Relaxed structures: P63/mmc AlTi4N3(0001) on Fm-3m CeO2(111)

7 cells of AlTi4N3(0001) on 4 of CeO2(111), with [41-50] along [10-1]; the film is strained by −2.7% and −2.7% in the plane and +1.8% along its normal. The learned potential PET-MAD placed the film on the substrate, for up to three pairs of terminations. DFT then relaxed up to 6 Å on each side of the interface, with the rest of the substrate held and the rest of the film rigid, and the same atoms of each slab alone.

The interface (7 Al, 24 Ce, 21 N, 48 O and 28 Ti atoms), relaxed in r2SCAN+rVV10:
128
Lattice="7.6681 0 0 -3.8341 6.6408 0 0 0 43.2" pbc="T T F"
O 0.004 0.002 7.146
O 3.838 0.002 7.146
O -1.913 3.322 7.146
O 1.921 3.322 7.146
Ce 1.919 1.106 7.901
Ce 5.753 1.106 7.901
Ce 0.002 4.427 7.901
Ce 3.836 4.427 7.901
O 0.002 2.215 8.7
O 3.836 2.215 8.7
O -1.915 5.535 8.7
O 1.919 5.535 8.7
O 1.918 1.107 10.221
O 5.752 1.107 10.221
O 0.001 4.428 10.221
O 3.835 4.428 10.221
Ce -0.002 2.216 11.017
Ce 3.832 2.216 11.017
Ce -1.919 5.536 11.017
Ce 1.915 5.536 11.017
O 0 0 11.791
O 3.834 0 11.791
O -1.917 3.32 11.791
O 1.917 3.32 11.791
O 0 2.214 13.354
O 3.834 2.214 13.354
O -1.917 5.534 13.354
O 1.917 5.534 13.354
Ce 0 0 14.136
Ce 3.834 0 14.136
Ce -1.917 3.32 14.136
Ce 1.917 3.32 14.136
O 1.917 1.107 14.919
O 5.751 1.107 14.919
O 0 4.427 14.919
O 3.834 4.427 14.919
O 0 0 16.484
O 3.834 0 16.484
O -1.917 3.32 16.484
O 1.917 3.32 16.484
Ce 1.917 1.107 17.267
Ce 5.751 1.107 17.267
Ce 0 4.427 17.267
Ce 3.834 4.427 17.267
O 0 2.214 18.049
O 3.834 2.214 18.049
O -1.917 5.534 18.049
O 1.917 5.534 18.049
O 1.93 1.103 19.655
O 5.747 1.12 19.655
O 0 4.427 19.657
O 3.824 4.417 19.655
Ce -0.018 2.217 20.36
Ce 3.834 2.213 20.38
Ce -1.905 5.548 20.361
Ce 1.923 5.516 20.361
O 0 0 21.234
O 3.895 0.006 21.309
O 1.892 3.264 21.309
O 5.715 3.37 21.309
O -0.112 2.221 22.927
O 1.966 5.432 22.927
O -1.854 5.627 22.927
O 3.834 2.213 23.032
Ce 0 0 23.436
Ce 1.836 3.249 23.524
Ce -1.939 3.426 23.525
Ce 0.102 6.607 23.525
O 0 4.428 25.002
O 5.977 0.389 25.2
O 1.185 1.269 25.201
O 4.341 4.978 25.2
Ti 2.668 1.015 26.544
Ti 5.453 1.801 26.545
Ti 0.572 2.9 26.458
Ti 3.381 3.821 26.545
Ti -1.606 4.693 26.458
Ti 1.035 5.683 26.459
Ti 3.833 6.639 26.489
N -0.541 1.599 27.644
N 2.718 5.371 27.646
N -2.178 6.307 27.645
N 4.37 0.606 27.685
N 2.175 2.551 27.684
N 4.957 3.479 27.685
N 0 4.425 27.707
Ti 6.033 0.302 28.892
Ti 1.081 1.262 28.892
Ti 3.833 2.211 28.904
Ti -1.107 3.153 28.894
Ti 1.655 4.102 28.894
Ti 4.389 5.069 28.893
Ti -0.547 6.02 28.894
N 2.734 0.949 30.177
N 5.477 1.89 30.177
N 0.55 2.849 30.174
N 3.29 3.795 30.177
N -1.64 4.737 30.173
N 1.09 5.69 30.173
N 3.834 6.639 30.178
Ti 4.38 0.63 31.438
Ti -0.549 1.579 31.438
Ti 2.189 2.527 31.438
Ti 4.928 3.476 31.438
Ti -0.001 4.425 31.438
Ti 2.737 5.373 31.438
Ti -2.192 6.322 31.438
N 6.026 0.316 32.658
N 1.096 1.265 32.658
N 3.835 2.214 32.658
N -1.095 3.162 32.658
N 1.644 4.111 32.658
N 4.382 5.06 32.658
N -0.547 6.009 32.658
Ti 0.002 0 33.84
Ti 2.741 0.948 33.84
Ti 5.479 1.897 33.84
Ti 0.55 2.846 33.84
Ti 3.289 3.794 33.84
Ti -1.641 4.743 33.84
Ti 1.098 5.692 33.84
Al 4.389 0.631 36.082
Al -0.54 1.579 36.082
Al 2.198 2.528 36.082
Al 4.937 3.477 36.082
Al 0.007 4.426 36.082
Al 2.746 5.374 36.082
Al -2.184 6.323 36.082

The strained slab of P63/mmc AlTi4N3(0001) alone (7 Al, 21 N and 28 Ti atoms), relaxed in r2SCAN+rVV10:
56
Lattice="7.6681 0 0 -3.8341 6.6408 0 0 0 23.04" pbc="T T F"
Ti 2.74 0.945 6.757
Ti 5.479 1.894 6.757
Ti 0.549 2.842 6.757
Ti 3.288 3.791 6.757
Ti -1.642 4.74 6.757
Ti 1.097 5.689 6.757
Ti 3.835 6.637 6.757
N 4.382 0.63 7.905
N -0.547 1.578 7.905
N 2.191 2.527 7.905
N 4.93 3.476 7.905
N 0 4.425 7.905
N 2.739 5.373 7.905
N -2.191 6.322 7.905
Ti 6.026 0.314 9.131
Ti 1.096 1.262 9.131
Ti 3.835 2.211 9.131
Ti -1.095 3.16 9.131
Ti 1.644 4.109 9.131
Ti 4.382 5.057 9.131
Ti -0.547 6.006 9.131
N 2.738 0.947 10.416
N 5.477 1.895 10.416
N 0.547 2.844 10.416
N 3.286 3.793 10.416
N -1.644 4.741 10.416
N 1.095 5.69 10.416
N 3.834 6.639 10.416
Ti 4.38 0.63 11.677
Ti -0.549 1.578 11.677
Ti 2.189 2.527 11.677
Ti 4.928 3.476 11.677
Ti -0.001 4.424 11.677
Ti 2.737 5.373 11.677
Ti -2.192 6.322 11.677
N 6.026 0.316 12.897
N 1.096 1.265 12.897
N 3.835 2.213 12.897
N -1.095 3.162 12.897
N 1.644 4.111 12.897
N 4.382 5.059 12.897
N -0.547 6.008 12.897
Ti 2.741 0.948 14.079
Ti 5.479 1.897 14.079
Ti 0.55 2.845 14.079
Ti 3.288 3.794 14.079
Ti -1.641 4.743 14.079
Ti 1.098 5.691 14.079
Ti -3.832 6.64 14.079
Al 4.389 0.63 16.322
Al -0.541 1.579 16.322
Al 2.198 2.528 16.322
Al 4.937 3.476 16.322
Al 0.007 4.425 16.322
Al 2.746 5.374 16.322
Al -2.184 6.322 16.322
